Relaxed surfaces of V8N (P42/mnm)

Miller indices refer to the conventional cell with roughly a = 8.7 Å, c = 3.0 Å. A slab's termination, or an adsorbate's site, needn't be the most stable one. Unless it was free, the lattice is the bulk crystal's, which may come from another functional.

A (110) slab (4 N and 32 V atoms), relaxed in RPBE with the first 18 atoms held:
36
Lattice="2.9937 0 0 0 12.4272 0 0 0 25.5942" pbc="T T F"
N 0 6.214 5.836
N 1.497 0 6.031
V 1.497 1.861 6.151
V 1.497 4.917 6.188
V 1.497 7.51 6.188
V 1.497 10.566 6.151
V 0 0 7.432
V 0 3.17 7.63
V 0 9.257 7.63
V 0 6.214 7.923
V 1.497 1.604 9.057
V 1.497 10.823 9.057
V 1.497 4.609 9.217
V 1.497 7.818 9.217
V 0 0 10.298
V 0 3.027 10.639
V 0 9.401 10.639
V 0 6.214 10.851
N 0 0 12.225
V 1.497 1.404 12.206
V 1.497 4.274 12.235
N 1.497 6.214 12.242
V 1.497 8.153 12.235
V 1.497 11.023 12.206
V 0 6.214 13.657
V 0 3.003 13.861
V 0 9.424 13.861
V 0 0 14.144
V 1.497 4.627 15.266
V 1.497 7.8 15.266
V 1.497 1.572 15.477
V 1.497 10.855 15.477
V 0 6.214 16.467
V 0 3.168 16.68
V 0 9.26 16.68
V 0 0 16.826

A (110) slab (4 N and 32 V atoms), relaxed in RPBE with the first 18 atoms held:
36
Lattice="2.9937 0 0 0 12.4272 0 0 0 25.5942" pbc="T T F"
V 0 0 6.261
V 0 3.172 6.416
V 0 9.255 6.416
V 0 6.214 6.631
V 1.497 1.581 7.616
V 1.497 10.847 7.616
V 1.497 4.632 7.832
V 1.497 7.795 7.832
V 0 0 8.928
V 0 3.027 9.246
V 0 9.401 9.246
V 0 6.214 9.458
N 0 0 10.851
V 1.497 1.393 10.851
V 1.497 4.268 10.851
N 1.497 6.214 10.851
V 1.497 8.159 10.851
V 1.497 11.034 10.851
V 0 6.214 12.23
V 0 3.018 12.436
V 0 9.409 12.436
V 0 0 12.781
V 1.497 4.592 13.882
V 1.497 7.835 13.882
V 1.497 1.577 14.057
V 1.497 10.851 14.057
V 0 6.214 15.162
V 0 3.161 15.469
V 0 9.267 15.469
V 0 0 15.676
V 1.497 4.917 16.898
V 1.497 7.51 16.898
V 1.497 1.859 16.955
V 1.497 10.568 16.955
N 1.497 0 17.087
N 0 6.214 17.249

A (110) slab with H added as an adsorbate (1 H, 12 N and 96 V atoms), relaxed in RPBE with the first 54 atoms held:
109
Lattice="8.9811 0 0 0 12.4272 0 0 0 25.5942" pbc="T T F"
V 0 0 6.261
V 2.994 0 6.261
V 5.987 0 6.261
V 0 3.172 6.416
V 2.994 3.172 6.416
V 5.987 3.172 6.416
V 0 9.255 6.416
V 2.994 9.255 6.416
V 5.987 9.255 6.416
V 0 6.214 6.631
V 2.994 6.214 6.631
V 5.987 6.214 6.631
V 1.497 1.581 7.616
V 4.491 1.581 7.616
V 7.484 1.581 7.616
V 1.497 10.847 7.616
V 4.491 10.847 7.616
V 7.484 10.847 7.616
V 1.497 4.632 7.832
V 4.491 4.632 7.832
V 7.484 4.632 7.832
V 1.497 7.795 7.832
V 4.491 7.795 7.832
V 7.484 7.795 7.832
V 0 0 8.928
V 2.994 0 8.928
V 5.987 0 8.928
V 0 3.027 9.246
V 2.994 3.027 9.246
V 5.987 3.027 9.246
V 0 9.401 9.246
V 2.994 9.401 9.246
V 5.987 9.401 9.246
V 0 6.214 9.458
V 2.994 6.214 9.458
V 5.987 6.214 9.458
N 0 0 10.851
N 2.994 0 10.851
N 5.987 0 10.851
V 1.497 1.393 10.851
V 4.491 1.393 10.851
V 7.484 1.393 10.851
V 1.497 4.268 10.851
V 4.491 4.268 10.851
V 7.484 4.268 10.851
N 1.497 6.214 10.851
N 4.491 6.214 10.851
N 7.484 6.214 10.851
V 1.497 8.159 10.851
V 4.491 8.159 10.851
V 7.484 8.159 10.851
V 1.497 11.034 10.851
V 4.491 11.034 10.851
V 7.484 11.034 10.851
V 0 6.211 12.231
V 2.994 6.21 12.232
V 5.987 6.21 12.232
V 0 3.015 12.439
V 2.995 3.018 12.436
V 5.986 3.018 12.436
V 0 9.41 12.431
V 2.996 9.408 12.433
V 5.985 9.408 12.433
V 0 0.003 12.781
V 2.99 0.001 12.783
V 5.991 0.001 12.783
V 1.505 4.59 13.882
V 4.491 4.596 13.872
V 7.476 4.59 13.882
V 1.506 7.833 13.88
V 4.491 7.826 13.872
V 7.475 7.833 13.88
V 1.5 10.849 14.046
V 7.481 10.849 14.046
V 1.497 1.585 14.054
V 4.491 1.58 14.064
V 7.484 1.585 14.054
V 4.491 10.849 14.062
V 0 6.22 15.166
V 2.999 6.212 15.164
V 5.982 6.212 15.164
V 0 9.257 15.435
V 0 3.18 15.462
V 2.996 3.161 15.479
V 5.985 3.161 15.479
V 2.99 9.273 15.472
V 5.992 9.273 15.472
V 2.993 0.002 15.678
V 5.988 0.002 15.678
V 0 12.421 15.68
V 4.491 1.86 16.938
V 1.499 4.943 16.91
V 4.491 4.919 16.894
V 7.482 4.943 16.91
V 1.5 7.526 16.904
V 4.491 7.517 16.882
V 7.481 7.526 16.904
V 4.491 10.575 16.932
V 1.41 1.832 16.977
V 7.571 1.832 16.977
V 1.408 10.551 16.969
V 7.574 10.551 16.969
N 4.491 0.005 17.078
N 1.523 12.412 17.088
N 7.458 12.412 17.088
H 0 3.441 17.324
N 0 6.241 17.258
N 2.995 6.223 17.25
N 5.986 6.223 17.25

A (110) slab with H added as an adsorbate (1 H, 12 N and 96 V atoms), relaxed in RPBE with the first 54 atoms held:
109
Lattice="8.9811 0 0 0 12.4272 0 0 0 25.5942" pbc="T T F"
N 0 6.214 5.836
N 2.994 6.214 5.836
N 5.987 6.214 5.836
N 1.497 0 6.031
N 4.491 0 6.031
N 7.484 0 6.031
V 1.497 1.861 6.151
V 4.491 1.861 6.151
V 7.484 1.861 6.151
V 1.497 4.917 6.188
V 4.491 4.917 6.188
V 7.484 4.917 6.188
V 1.497 7.51 6.188
V 4.491 7.51 6.188
V 7.484 7.51 6.188
V 1.497 10.566 6.151
V 4.491 10.566 6.151
V 7.484 10.566 6.151
V 0 0 7.432
V 2.994 0 7.432
V 5.987 0 7.432
V 0 3.17 7.63
V 2.994 3.17 7.63
V 5.987 3.17 7.63
V 0 9.257 7.63
V 2.994 9.257 7.63
V 5.987 9.257 7.63
V 0 6.214 7.923
V 2.994 6.214 7.923
V 5.987 6.214 7.923
V 1.497 1.604 9.057
V 4.491 1.604 9.057
V 7.484 1.604 9.057
V 1.497 10.823 9.057
V 4.491 10.823 9.057
V 7.484 10.823 9.057
V 1.497 4.609 9.217
V 4.491 4.609 9.217
V 7.484 4.609 9.217
V 1.497 7.818 9.217
V 4.491 7.818 9.217
V 7.484 7.818 9.217
V 0 0 10.298
V 2.994 0 10.298
V 5.987 0 10.298
V 0 3.027 10.639
V 2.994 3.027 10.639
V 5.987 3.027 10.639
V 0 9.401 10.639
V 2.994 9.401 10.639
V 5.987 9.401 10.639
V 0 6.214 10.851
V 2.994 6.214 10.851
V 5.987 6.214 10.851
N -0.001 0 12.227
N 2.994 0 12.227
N 5.987 0 12.231
V 1.497 1.403 12.214
V 4.493 1.404 12.208
V 7.482 1.404 12.208
V 1.497 4.274 12.23
V 4.491 4.274 12.231
V 7.484 4.274 12.231
N 1.497 6.214 12.24
N 4.49 6.214 12.24
N 7.485 6.214 12.24
V 1.497 8.153 12.23
V 4.491 8.153 12.231
V 7.484 8.153 12.231
V 1.497 11.024 12.214
V 4.493 11.024 12.208
V 7.482 11.024 12.208
V -0.001 6.214 13.652
V 2.994 6.214 13.652
V 5.987 6.214 13.651
V 2.997 3.007 13.857
V 5.987 3.008 13.851
V 8.978 3.007 13.857
V 2.997 9.42 13.857
V 5.987 9.419 13.851
V 8.978 9.42 13.857
V 3.01 0 14.147
V 8.965 0 14.147
V 5.987 0 14.157
V 1.497 4.626 15.26
V 4.49 4.626 15.262
V 7.485 4.626 15.262
V 1.497 7.801 15.26
V 4.49 7.801 15.262
V 7.485 7.801 15.262
V 1.497 1.576 15.446
V 1.497 10.851 15.446
V 4.49 1.577 15.486
V 7.485 1.577 15.486
V 4.49 10.85 15.486
V 7.485 10.85 15.486
V 2.999 6.214 16.454
V 5.987 6.214 16.462
V 8.976 6.214 16.454
V 5.987 3.144 16.669
V 0.002 3.163 16.67
V 2.991 3.163 16.67
V 0.002 9.264 16.67
V 2.991 9.264 16.67
V 5.987 9.283 16.669
V 5.987 0 16.825
V 0.161 0 16.922
V 2.833 0 16.922
H 1.497 0 18.192

A (110) slab with H added as an adsorbate (1 H, 12 N and 96 V atoms), relaxed in RPBE with the first 54 atoms held:
109
Lattice="8.9811 0 0 0 12.4272 0 0 0 25.5942" pbc="T T F"
N 0 6.214 5.836
N 2.994 6.214 5.836
N 5.987 6.214 5.836
N 1.497 0 6.031
N 4.491 0 6.031
N 7.484 0 6.031
V 1.497 1.861 6.151
V 4.491 1.861 6.151
V 7.484 1.861 6.151
V 1.497 4.917 6.188
V 4.491 4.917 6.188
V 7.484 4.917 6.188
V 1.497 7.51 6.188
V 4.491 7.51 6.188
V 7.484 7.51 6.188
V 1.497 10.566 6.151
V 4.491 10.566 6.151
V 7.484 10.566 6.151
V 0 0 7.432
V 2.994 0 7.432
V 5.987 0 7.432
V 0 3.17 7.63
V 2.994 3.17 7.63
V 5.987 3.17 7.63
V 0 9.257 7.63
V 2.994 9.257 7.63
V 5.987 9.257 7.63
V 0 6.214 7.923
V 2.994 6.214 7.923
V 5.987 6.214 7.923
V 1.497 1.604 9.057
V 4.491 1.604 9.057
V 7.484 1.604 9.057
V 1.497 10.823 9.057
V 4.491 10.823 9.057
V 7.484 10.823 9.057
V 1.497 4.609 9.217
V 4.491 4.609 9.217
V 7.484 4.609 9.217
V 1.497 7.818 9.217
V 4.491 7.818 9.217
V 7.484 7.818 9.217
V 0 0 10.298
V 2.994 0 10.298
V 5.987 0 10.298
V 0 3.027 10.639
V 2.994 3.027 10.639
V 5.987 3.027 10.639
V 0 9.401 10.639
V 2.994 9.401 10.639
V 5.987 9.401 10.639
V 0 6.214 10.851
V 2.994 6.214 10.851
V 5.987 6.214 10.851
N 0.001 0 12.226
N 2.993 0 12.226
N 5.987 0 12.223
V 1.497 1.404 12.204
V 4.49 1.403 12.206
V 7.485 1.403 12.206
V 1.497 4.274 12.233
V 4.489 4.274 12.231
V 7.485 4.274 12.231
N 1.497 6.213 12.241
N 4.49 6.214 12.242
N 7.485 6.214 12.242
V 1.497 8.153 12.234
V 4.49 8.154 12.234
V 7.484 8.154 12.234
V 1.497 11.02 12.214
V 4.49 11.023 12.202
V 7.485 11.023 12.202
V 0.001 6.212 13.654
V 2.993 6.212 13.654
V 5.987 6.213 13.654
V 0.001 3.003 13.856
V 2.993 3.003 13.856
V 5.987 3.004 13.858
V 0.004 9.429 13.858
V 2.99 9.429 13.858
V 5.987 9.431 13.853
V 5.987 0 14.141
V 0.003 12.423 14.146
V 2.991 12.423 14.146
V 1.497 4.62 15.266
V 4.492 4.625 15.261
V 7.483 4.625 15.261
V 1.497 7.792 15.267
V 4.492 7.797 15.259
V 7.483 7.797 15.259
V 1.497 1.572 15.474
V 4.495 1.576 15.465
V 7.48 1.576 15.465
V 1.497 10.86 15.518
V 4.494 10.855 15.479
V 7.481 10.855 15.479
V 3 6.199 16.463
V 5.987 6.195 16.475
V 8.975 6.199 16.463
V 2.999 3.159 16.679
V 5.987 3.172 16.681
V 8.975 3.159 16.679
V 3.028 9.201 16.665
V 8.947 9.201 16.665
V 5.987 9.253 16.672
V 2.996 0.024 16.827
V 5.987 0.01 16.821
V 8.979 0.024 16.827
H 1.497 11.195 17.355

A (110) slab with N added as an adsorbate (13 N and 96 V atoms), relaxed in RPBE with the first 54 atoms held:
109
Lattice="8.9811 0 0 0 12.4272 0 0 0 25.5942" pbc="T T F"
V 0 0 6.261
V 2.994 0 6.261
V 5.987 0 6.261
V 0 3.172 6.416
V 2.994 3.172 6.416
V 5.987 3.172 6.416
V 0 9.255 6.416
V 2.994 9.255 6.416
V 5.987 9.255 6.416
V 0 6.214 6.631
V 2.994 6.214 6.631
V 5.987 6.214 6.631
V 1.497 1.581 7.616
V 4.491 1.581 7.616
V 7.484 1.581 7.616
V 1.497 10.847 7.616
V 4.491 10.847 7.616
V 7.484 10.847 7.616
V 1.497 4.632 7.832
V 4.491 4.632 7.832
V 7.484 4.632 7.832
V 1.497 7.795 7.832
V 4.491 7.795 7.832
V 7.484 7.795 7.832
V 0 0 8.928
V 2.994 0 8.928
V 5.987 0 8.928
V 0 3.027 9.246
V 2.994 3.027 9.246
V 5.987 3.027 9.246
V 0 9.401 9.246
V 2.994 9.401 9.246
V 5.987 9.401 9.246
V 0 6.214 9.458
V 2.994 6.214 9.458
V 5.987 6.214 9.458
N 0 0 10.851
N 2.994 0 10.851
N 5.987 0 10.851
V 1.497 1.393 10.851
V 4.491 1.393 10.851
V 7.484 1.393 10.851
V 1.497 4.268 10.851
V 4.491 4.268 10.851
V 7.484 4.268 10.851
N 1.497 6.214 10.851
N 4.491 6.214 10.851
N 7.484 6.214 10.851
V 1.497 8.159 10.851
V 4.491 8.159 10.851
V 7.484 8.159 10.851
V 1.497 11.034 10.851
V 4.491 11.034 10.851
V 7.484 11.034 10.851
V 0 6.205 12.23
V 2.994 6.214 12.238
V 5.988 6.214 12.238
V 0 3.018 12.443
V 2.997 3.019 12.441
V 5.984 3.019 12.441
V 0 9.409 12.42
V 2.997 9.409 12.428
V 5.984 9.409 12.428
V 0 0.003 12.78
V 2.99 12.425 12.786
V 5.991 12.425 12.786
V 1.499 4.593 13.893
V 4.491 4.601 13.886
V 7.482 4.593 13.893
V 1.513 7.821 13.859
V 4.491 7.829 13.877
V 7.469 7.821 13.859
V 1.508 10.85 14.03
V 7.473 10.85 14.03
V 1.499 1.576 14.067
V 4.491 1.581 14.076
V 7.482 1.576 14.067
V 4.491 10.848 14.066
V 0 6.235 15.156
V 2.999 6.237 15.171
V 5.982 6.237 15.171
V 0 9.257 15.311
V 0 3.16 15.464
V 2.986 3.169 15.486
V 5.995 3.169 15.486
V 2.996 9.28 15.473
V 5.985 9.28 15.473
V 0 12.399 15.685
V 2.987 12.409 15.695
V 5.995 12.409 15.695
V 4.491 1.877 16.94
V 1.522 4.963 16.883
V 4.491 4.962 16.887
V 7.459 4.963 16.883
V 4.491 7.556 16.9
V 1.445 1.816 16.968
V 7.537 1.816 16.968
V 1.404 7.617 16.971
V 7.578 7.617 16.971
V 1.376 10.501 17.015
V 7.605 10.501 17.015
V 4.491 10.591 16.952
N 4.491 0.018 17.091
N 1.507 12.388 17.102
N 7.474 12.388 17.102
N 0 6.183 17.228
N 2.975 6.28 17.251
N 6.006 6.28 17.251
N 0 9.079 17.405

A (110) slab with N added as an adsorbate (13 N and 96 V atoms), relaxed in RPBE with the first 54 atoms held:
109
Lattice="8.9811 0 0 0 12.4272 0 0 0 25.5942" pbc="T T F"
N 0 6.214 5.836
N 2.994 6.214 5.836
N 5.987 6.214 5.836
N 1.497 0 6.031
N 4.491 0 6.031
N 7.484 0 6.031
V 1.497 1.861 6.151
V 4.491 1.861 6.151
V 7.484 1.861 6.151
V 1.497 4.917 6.188
V 4.491 4.917 6.188
V 7.484 4.917 6.188
V 1.497 7.51 6.188
V 4.491 7.51 6.188
V 7.484 7.51 6.188
V 1.497 10.566 6.151
V 4.491 10.566 6.151
V 7.484 10.566 6.151
V 0 0 7.432
V 2.994 0 7.432
V 5.987 0 7.432
V 0 3.17 7.63
V 2.994 3.17 7.63
V 5.987 3.17 7.63
V 0 9.257 7.63
V 2.994 9.257 7.63
V 5.987 9.257 7.63
V 0 6.214 7.923
V 2.994 6.214 7.923
V 5.987 6.214 7.923
V 1.497 1.604 9.057
V 4.491 1.604 9.057
V 7.484 1.604 9.057
V 1.497 10.823 9.057
V 4.491 10.823 9.057
V 7.484 10.823 9.057
V 1.497 4.609 9.217
V 4.491 4.609 9.217
V 7.484 4.609 9.217
V 1.497 7.818 9.217
V 4.491 7.818 9.217
V 7.484 7.818 9.217
V 0 0 10.298
V 2.994 0 10.298
V 5.987 0 10.298
V 0 3.027 10.639
V 2.994 3.027 10.639
V 5.987 3.027 10.639
V 0 9.401 10.639
V 2.994 9.401 10.639
V 5.987 9.401 10.639
V 0 6.214 10.851
V 2.994 6.214 10.851
V 5.987 6.214 10.851
N 0.002 0.005 12.218
N 2.994 0.002 12.232
N 5.986 0.005 12.218
V 1.501 1.409 12.207
V 4.487 1.409 12.207
V 7.484 1.413 12.211
V 1.496 4.27 12.238
V 4.491 4.27 12.238
V 7.484 4.272 12.235
N 1.496 6.208 12.244
N 4.491 6.208 12.244
N 7.484 6.208 12.249
V 1.497 8.149 12.236
V 4.49 8.149 12.236
V 7.484 8.146 12.229
V 1.5 11.025 12.208
V 4.487 11.025 12.208
V 7.484 11.029 12.215
V 0.003 6.208 13.662
V 2.994 6.209 13.653
V 5.985 6.208 13.662
V 0.019 9.401 13.828
V 5.969 9.401 13.828
V 0.001 3.009 13.876
V 2.994 3.004 13.869
V 5.987 3.009 13.876
V 2.994 9.41 13.879
V 0.023 0.031 14.13
V 5.964 0.031 14.13
V 2.994 0.016 14.161
V 1.487 4.624 15.28
V 4.501 4.624 15.28
V 7.484 4.626 15.277
V 1.495 7.802 15.28
V 4.493 7.802 15.28
V 7.484 7.816 15.276
V 7.484 10.848 15.256
V 1.494 1.568 15.513
V 4.493 1.568 15.513
V 7.484 1.554 15.496
V 1.495 10.85 15.476
V 4.492 10.85 15.476
V 2.994 6.239 16.439
V 5.998 6.249 16.482
V 8.97 6.249 16.482
V 2.994 3.13 16.668
V 6.001 3.141 16.7
V 8.968 3.141 16.7
V 2.994 9.272 16.701
V 6.11 9.408 16.784
V 8.858 9.408 16.784
V 2.994 12.363 16.831
V 6.108 12.205 16.902
V 8.86 12.205 16.902
N 7.484 10.788 17.357

A (110) slab with OH added as an adsorbate (1 H, 12 N, 1 O and 96 V atoms), relaxed in RPBE with the first 54 atoms held:
110
Lattice="8.9811 0 0 0 12.4272 0 0 0 25.5942" pbc="T T F"
N 0 6.214 5.836
N 2.994 6.214 5.836
N 5.987 6.214 5.836
N 1.497 0 6.031
N 4.491 0 6.031
N 7.484 0 6.031
V 1.497 1.861 6.151
V 4.491 1.861 6.151
V 7.484 1.861 6.151
V 1.497 4.917 6.188
V 4.491 4.917 6.188
V 7.484 4.917 6.188
V 1.497 7.51 6.188
V 4.491 7.51 6.188
V 7.484 7.51 6.188
V 1.497 10.566 6.151
V 4.491 10.566 6.151
V 7.484 10.566 6.151
V 0 0 7.432
V 2.994 0 7.432
V 5.987 0 7.432
V 0 3.17 7.63
V 2.994 3.17 7.63
V 5.987 3.17 7.63
V 0 9.257 7.63
V 2.994 9.257 7.63
V 5.987 9.257 7.63
V 0 6.214 7.923
V 2.994 6.214 7.923
V 5.987 6.214 7.923
V 1.497 1.604 9.057
V 4.491 1.604 9.057
V 7.484 1.604 9.057
V 1.497 10.823 9.057
V 4.491 10.823 9.057
V 7.484 10.823 9.057
V 1.497 4.609 9.217
V 4.491 4.609 9.217
V 7.484 4.609 9.217
V 1.497 7.818 9.217
V 4.491 7.818 9.217
V 7.484 7.818 9.217
V 0 0 10.298
V 2.994 0 10.298
V 5.987 0 10.298
V 0 3.027 10.639
V 2.994 3.027 10.639
V 5.987 3.027 10.639
V 0 9.401 10.639
V 2.994 9.401 10.639
V 5.987 9.401 10.639
V 0 6.214 10.851
V 2.994 6.214 10.851
V 5.987 6.214 10.851
N -0.001 0 12.229
N 2.994 0 12.229
N 5.987 0 12.232
V 1.497 1.402 12.216
V 4.492 1.403 12.208
V 7.483 1.403 12.208
V 1.497 4.273 12.228
V 4.492 4.274 12.229
V 7.483 4.274 12.229
N 1.497 6.213 12.238
N 4.491 6.214 12.239
N 7.484 6.214 12.239
V 1.497 8.154 12.227
V 4.492 8.154 12.229
V 7.483 8.154 12.229
V 1.497 11.024 12.218
V 4.493 11.023 12.208
V 7.482 11.023 12.208
V 2.995 6.212 13.648
V 8.98 6.212 13.648
V 5.987 6.215 13.65
V 3.001 3.004 13.853
V 5.987 3.004 13.85
V 8.974 3.004 13.853
V 3.001 9.422 13.852
V 5.987 9.424 13.85
V 8.974 9.422 13.852
V 3.008 -0.001 14.152
V 5.987 0.002 14.158
V 8.967 -0.001 14.152
V 1.497 4.624 15.25
V 1.497 7.795 15.245
V 4.491 4.624 15.259
V 7.484 4.624 15.259
V 4.491 7.802 15.259
V 7.484 7.802 15.259
V 1.497 1.566 15.451
V 4.488 1.574 15.489
V 7.487 1.574 15.489
V 1.497 10.856 15.456
V 4.486 10.859 15.496
V 7.489 10.859 15.496
V 2.996 6.213 16.457
V 5.987 6.213 16.464
V 8.979 6.213 16.457
V 0.008 9.227 16.65
V 2.986 9.227 16.65
V 5.987 3.146 16.662
V 0.008 3.187 16.655
V 2.985 3.187 16.655
V 5.987 9.291 16.667
V 5.987 12.423 16.823
V 0.15 0.007 16.971
V 2.843 0.007 16.971
O 1.497 0.035 18.487
H 1.497 11.672 19.057

A (110) slab with OH added as an adsorbate (1 H, 12 N, 1 O and 96 V atoms), relaxed in RPBE with the first 54 atoms held:
110
Lattice="8.9811 0 0 0 12.4272 0 0 0 25.5942" pbc="T T F"
V 0 0 6.261
V 2.994 0 6.261
V 5.987 0 6.261
V 0 3.172 6.416
V 2.994 3.172 6.416
V 5.987 3.172 6.416
V 0 9.255 6.416
V 2.994 9.255 6.416
V 5.987 9.255 6.416
V 0 6.214 6.631
V 2.994 6.214 6.631
V 5.987 6.214 6.631
V 1.497 1.581 7.616
V 4.491 1.581 7.616
V 7.484 1.581 7.616
V 1.497 10.847 7.616
V 4.491 10.847 7.616
V 7.484 10.847 7.616
V 1.497 4.632 7.832
V 4.491 4.632 7.832
V 7.484 4.632 7.832
V 1.497 7.795 7.832
V 4.491 7.795 7.832
V 7.484 7.795 7.832
V 0 0 8.928
V 2.994 0 8.928
V 5.987 0 8.928
V 0 3.027 9.246
V 2.994 3.027 9.246
V 5.987 3.027 9.246
V 0 9.401 9.246
V 2.994 9.401 9.246
V 5.987 9.401 9.246
V 0 6.214 9.458
V 2.994 6.214 9.458
V 5.987 6.214 9.458
N 0 0 10.851
N 2.994 0 10.851
N 5.987 0 10.851
V 1.497 1.393 10.851
V 4.491 1.393 10.851
V 7.484 1.393 10.851
V 1.497 4.268 10.851
V 4.491 4.268 10.851
V 7.484 4.268 10.851
N 1.497 6.214 10.851
N 4.491 6.214 10.851
N 7.484 6.214 10.851
V 1.497 8.159 10.851
V 4.491 8.159 10.851
V 7.484 8.159 10.851
V 1.497 11.034 10.851
V 4.491 11.034 10.851
V 7.484 11.034 10.851
V 0 6.217 12.224
V 2.995 6.216 12.228
V 5.986 6.216 12.228
V -0.001 3.021 12.426
V 2.996 3.016 12.431
V 5.985 3.016 12.431
V 0 9.417 12.448
V 2.996 9.41 12.436
V 5.985 9.41 12.437
V -0.001 0 12.785
V 2.992 12.42 12.789
V 5.988 12.421 12.789
V 1.503 4.598 13.87
V 4.492 4.597 13.878
V 7.478 4.6 13.87
V 1.509 7.845 13.874
V 4.491 7.826 13.865
V 7.472 7.845 13.874
V 1.501 1.586 14.044
V 7.477 1.586 14.045
V 4.489 1.58 14.059
V 4.489 10.835 14.087
V 1.497 10.856 14.069
V 7.482 10.856 14.07
V 0.001 6.235 15.133
V 2.995 6.223 15.149
V 5.987 6.224 15.15
V 8.979 3.193 15.431
V 2.989 3.174 15.467
V 5.987 3.173 15.47
V 2.982 9.28 15.477
V 5.995 9.281 15.48
V 8.98 9.312 15.454
V 2.989 0.001 15.701
V 5.986 0.001 15.701
V 8.979 0.023 15.679
V 1.506 7.543 16.846
V 7.476 7.543 16.844
V 1.434 1.934 16.949
V 4.478 1.862 16.935
V 7.542 1.934 16.946
V 1.496 4.945 16.891
V 4.491 4.927 16.89
V 7.485 4.945 16.89
V 4.491 7.531 16.863
V 4.48 10.583 16.949
N 4.488 0.01 17.104
N 1.519 0.073 17.084
N 7.457 0.073 17.081
N 2.996 6.229 17.234
N 5.986 6.229 17.235
N 0 6.257 17.212
V 1.319 10.654 17.154
V 7.655 10.655 17.153
O 8.978 10.446 18.668
H 8.977 11.171 19.319

A (110) slab with OH added as an adsorbate (1 H, 12 N, 1 O and 96 V atoms), relaxed in RPBE with the first 54 atoms held:
110
Lattice="8.9811 0 0 0 12.4272 0 0 0 25.5942" pbc="T T F"
N 0 6.214 5.836
N 2.994 6.214 5.836
N 5.987 6.214 5.836
N 1.497 0 6.031
N 4.491 0 6.031
N 7.484 0 6.031
V 1.497 1.861 6.151
V 4.491 1.861 6.151
V 7.484 1.861 6.151
V 1.497 4.917 6.188
V 4.491 4.917 6.188
V 7.484 4.917 6.188
V 1.497 7.51 6.188
V 4.491 7.51 6.188
V 7.484 7.51 6.188
V 1.497 10.566 6.151
V 4.491 10.566 6.151
V 7.484 10.566 6.151
V 0 0 7.432
V 2.994 0 7.432
V 5.987 0 7.432
V 0 3.17 7.63
V 2.994 3.17 7.63
V 5.987 3.17 7.63
V 0 9.257 7.63
V 2.994 9.257 7.63
V 5.987 9.257 7.63
V 0 6.214 7.923
V 2.994 6.214 7.923
V 5.987 6.214 7.923
V 1.497 1.604 9.057
V 4.491 1.604 9.057
V 7.484 1.604 9.057
V 1.497 10.823 9.057
V 4.491 10.823 9.057
V 7.484 10.823 9.057
V 1.497 4.609 9.217
V 4.491 4.609 9.217
V 7.484 4.609 9.217
V 1.497 7.818 9.217
V 4.491 7.818 9.217
V 7.484 7.818 9.217
V 0 0 10.298
V 2.994 0 10.298
V 5.987 0 10.298
V 0 3.027 10.639
V 2.994 3.027 10.639
V 5.987 3.027 10.639
V 0 9.401 10.639
V 2.994 9.401 10.639
V 5.987 9.401 10.639
V 0 6.214 10.851
V 2.994 6.214 10.851
V 5.987 6.214 10.851
N 0 0 12.227
N 2.993 0 12.229
N 5.988 0 12.229
V 1.499 1.405 12.211
V 4.491 1.404 12.206
V 7.483 1.405 12.211
V 1.496 4.274 12.231
V 4.491 4.273 12.231
V 7.485 4.274 12.231
N 1.497 6.214 12.24
N 4.491 6.213 12.24
N 7.484 6.214 12.24
V 1.496 8.153 12.23
V 4.491 8.153 12.23
V 7.486 8.153 12.23
V 1.498 11.023 12.212
V 4.491 11.024 12.206
V 7.483 11.023 12.212
V 2.994 6.214 13.649
V 5.987 6.214 13.649
V 0 6.215 13.653
V 2.997 9.421 13.85
V 5.984 9.421 13.85
V 0 3.005 13.863
V 2.996 3.005 13.853
V 5.985 3.005 13.853
V 0 9.423 13.862
V 0 0.001 14.143
V 2.994 0.002 14.153
V 5.987 0.002 14.153
V 1.496 4.629 15.258
V 4.491 4.622 15.261
V 7.486 4.629 15.258
V 1.494 7.804 15.26
V 4.491 7.809 15.259
V 7.487 7.804 15.26
V 1.488 1.572 15.491
V 4.491 1.563 15.483
V 7.493 1.572 15.491
V 1.493 10.853 15.483
V 4.491 10.865 15.479
V 7.488 10.853 15.483
V 0 6.217 16.463
V 2.997 6.217 16.456
V 5.984 6.217 16.456
V 0 3.193 16.673
V 2.978 3.158 16.658
V 6.003 3.158 16.658
V 0 9.26 16.681
V 2.979 9.278 16.659
V 6.002 9.278 16.659
V 2.941 12.425 16.827
V 6.04 12.425 16.827
V 0 0.006 17.073
O 0 0.025 18.896
H 0 0.72 19.568
